Relaxed structures from a DFT study of PH adsorbed on Ir(111)

They can include metastable forms and reference structures, such as a clean host or a free molecule. Learned potentials proposed many of the starting structures, and made any amorphous part.

A slab (HIr96P), relaxed in rev-vdW-DF2 with the first 64 atoms held:
98
Lattice="10.9144 0 0 -5.4572 9.4522 0 0 0 27.5" pbc="T T F"
Ir 1.364 0.788 6
Ir 4.093 0.788 6
Ir 6.822 0.788 6
Ir 9.55 0.788 6
Ir 0 3.151 6
Ir 2.729 3.151 6
Ir 5.457 3.151 6
Ir 8.186 3.151 6
Ir -1.364 5.514 6
Ir 1.364 5.514 6
Ir 4.093 5.514 6
Ir 6.822 5.514 6
Ir -2.729 7.877 6
Ir 0 7.877 6
Ir 2.729 7.877 6
Ir 5.457 7.877 6
Ir 0 0 8.228
Ir 2.729 0 8.228
Ir 5.457 0 8.228
Ir 8.186 0 8.228
Ir -1.364 2.363 8.228
Ir 1.364 2.363 8.228
Ir 4.093 2.363 8.228
Ir 6.822 2.363 8.228
Ir -2.729 4.726 8.228
Ir 0 4.726 8.228
Ir 2.729 4.726 8.228
Ir 5.457 4.726 8.228
Ir -4.093 7.089 8.228
Ir -1.364 7.089 8.228
Ir 1.364 7.089 8.228
Ir 4.093 7.089 8.228
Ir 0 1.575 10.456
Ir 2.729 1.575 10.456
Ir 5.457 1.575 10.456
Ir 8.186 1.575 10.456
Ir -1.364 3.938 10.456
Ir 1.364 3.938 10.456
Ir 4.093 3.938 10.456
Ir 6.822 3.938 10.456
Ir -2.729 6.301 10.456
Ir 0 6.301 10.456
Ir 2.729 6.301 10.456
Ir 5.457 6.301 10.456
Ir -4.093 8.665 10.456
Ir -1.364 8.665 10.456
Ir 1.364 8.665 10.456
Ir 4.093 8.665 10.456
Ir 1.364 0.788 12.684
Ir 4.093 0.788 12.684
Ir 6.822 0.788 12.684
Ir 9.55 0.788 12.684
Ir 0 3.151 12.684
Ir 2.729 3.151 12.684
Ir 5.457 3.151 12.684
Ir 8.186 3.151 12.684
Ir -1.364 5.514 12.684
Ir 1.364 5.514 12.684
Ir 4.093 5.514 12.684
Ir 6.822 5.514 12.684
Ir -2.729 7.877 12.684
Ir 0 7.877 12.684
Ir 2.729 7.877 12.684
Ir 5.457 7.877 12.684
Ir -1.363 2.362 14.903
Ir 1.368 2.371 14.897
Ir 4.098 2.363 14.907
Ir 6.827 2.357 14.894
Ir -2.72 4.724 14.894
Ir 0.016 4.736 14.914
Ir 2.731 4.737 14.906
Ir 5.463 4.723 14.894
Ir -4.09 7.085 14.907
Ir -1.348 7.088 14.908
Ir 1.367 7.087 14.903
Ir 4.085 7.082 14.906
Ir -2.718 9.446 14.901
Ir 0.009 9.439 14.908
Ir 2.728 9.433 14.914
Ir 5.452 9.445 14.897
Ir 0.013 1.568 17.081
Ir 2.736 1.569 17.082
Ir 5.468 1.585 17.083
Ir 8.204 1.581 17.084
Ir -1.361 3.92 17.084
Ir 1.379 3.893 17.077
Ir 4.118 3.917 17.087
Ir 6.838 3.929 17.079
Ir -2.732 6.288 17.083
Ir 5.489 6.29 17.087
Ir -4.084 8.661 17.082
Ir -1.39 8.679 17.078
Ir 4.14 8.674 17.077
Ir 2.829 6.244 17.178
Ir -0.067 6.256 17.172
Ir 1.371 8.745 17.172
P 1.385 7.077 18.702
H 1.386 7.077 20.131

A slab (HIr96P), relaxed in rev-vdW-DF2 with the first 64 atoms held:
98
Lattice="10.9144 0 0 -5.4572 9.4522 0 0 0 27.5" pbc="T T F"
Ir 1.364 0.788 6
Ir 4.093 0.788 6
Ir 6.822 0.788 6
Ir 9.55 0.788 6
Ir 0 3.151 6
Ir 2.729 3.151 6
Ir 5.457 3.151 6
Ir 8.186 3.151 6
Ir -1.364 5.514 6
Ir 1.364 5.514 6
Ir 4.093 5.514 6
Ir 6.822 5.514 6
Ir -2.729 7.877 6
Ir 0 7.877 6
Ir 2.729 7.877 6
Ir 5.457 7.877 6
Ir 0 0 8.228
Ir 2.729 0 8.228
Ir 5.457 0 8.228
Ir 8.186 0 8.228
Ir -1.364 2.363 8.228
Ir 1.364 2.363 8.228
Ir 4.093 2.363 8.228
Ir 6.822 2.363 8.228
Ir -2.729 4.726 8.228
Ir 0 4.726 8.228
Ir 2.729 4.726 8.228
Ir 5.457 4.726 8.228
Ir -4.093 7.089 8.228
Ir -1.364 7.089 8.228
Ir 1.364 7.089 8.228
Ir 4.093 7.089 8.228
Ir 0 1.575 10.456
Ir 2.729 1.575 10.456
Ir 5.457 1.575 10.456
Ir 8.186 1.575 10.456
Ir -1.364 3.938 10.456
Ir 1.364 3.938 10.456
Ir 4.093 3.938 10.456
Ir 6.822 3.938 10.456
Ir -2.729 6.301 10.456
Ir 0 6.301 10.456
Ir 2.729 6.301 10.456
Ir 5.457 6.301 10.456
Ir -4.093 8.665 10.456
Ir -1.364 8.665 10.456
Ir 1.364 8.665 10.456
Ir 4.093 8.665 10.456
Ir 1.364 0.788 12.684
Ir 4.093 0.788 12.684
Ir 6.822 0.788 12.684
Ir 9.55 0.788 12.684
Ir 0 3.151 12.684
Ir 2.729 3.151 12.684
Ir 5.457 3.151 12.684
Ir 8.186 3.151 12.684
Ir -1.364 5.514 12.684
Ir 1.364 5.514 12.684
Ir 4.093 5.514 12.684
Ir 6.822 5.514 12.684
Ir -2.729 7.877 12.684
Ir 0 7.877 12.684
Ir 2.729 7.877 12.684
Ir 5.457 7.877 12.684
Ir -1.36 2.36 14.892
Ir 1.375 2.367 14.903
Ir 4.099 2.368 14.897
Ir 6.822 2.365 14.902
Ir 0.011 4.726 14.901
Ir 2.744 4.731 14.917
Ir 5.453 4.728 14.915
Ir 8.184 4.725 14.902
Ir -1.361 7.088 14.902
Ir 1.369 7.086 14.896
Ir 4.097 7.073 14.917
Ir 6.821 7.081 14.896
Ir 2.734 9.443 14.901
Ir 5.459 9.441 14.903
Ir -2.725 9.45 14.9
Ir 0.003 9.45 14.902
Ir 0.016 1.566 17.081
Ir 2.741 1.564 17.077
Ir 5.47 1.558 17.078
Ir 8.199 1.567 17.08
Ir -1.35 3.931 17.08
Ir 1.334 3.911 17.086
Ir 6.876 3.907 17.09
Ir -2.708 6.299 17.078
Ir 0.002 6.297 17.078
Ir -4.077 8.659 17.077
Ir -1.359 8.661 17.081
Ir 1.369 8.665 17.078
Ir 4.102 8.704 17.086
Ir 4.112 3.861 17.181
Ir 2.671 6.335 17.191
Ir 5.533 6.324 17.181
P 4.102 5.508 18.736
H 4.101 5.507 20.164
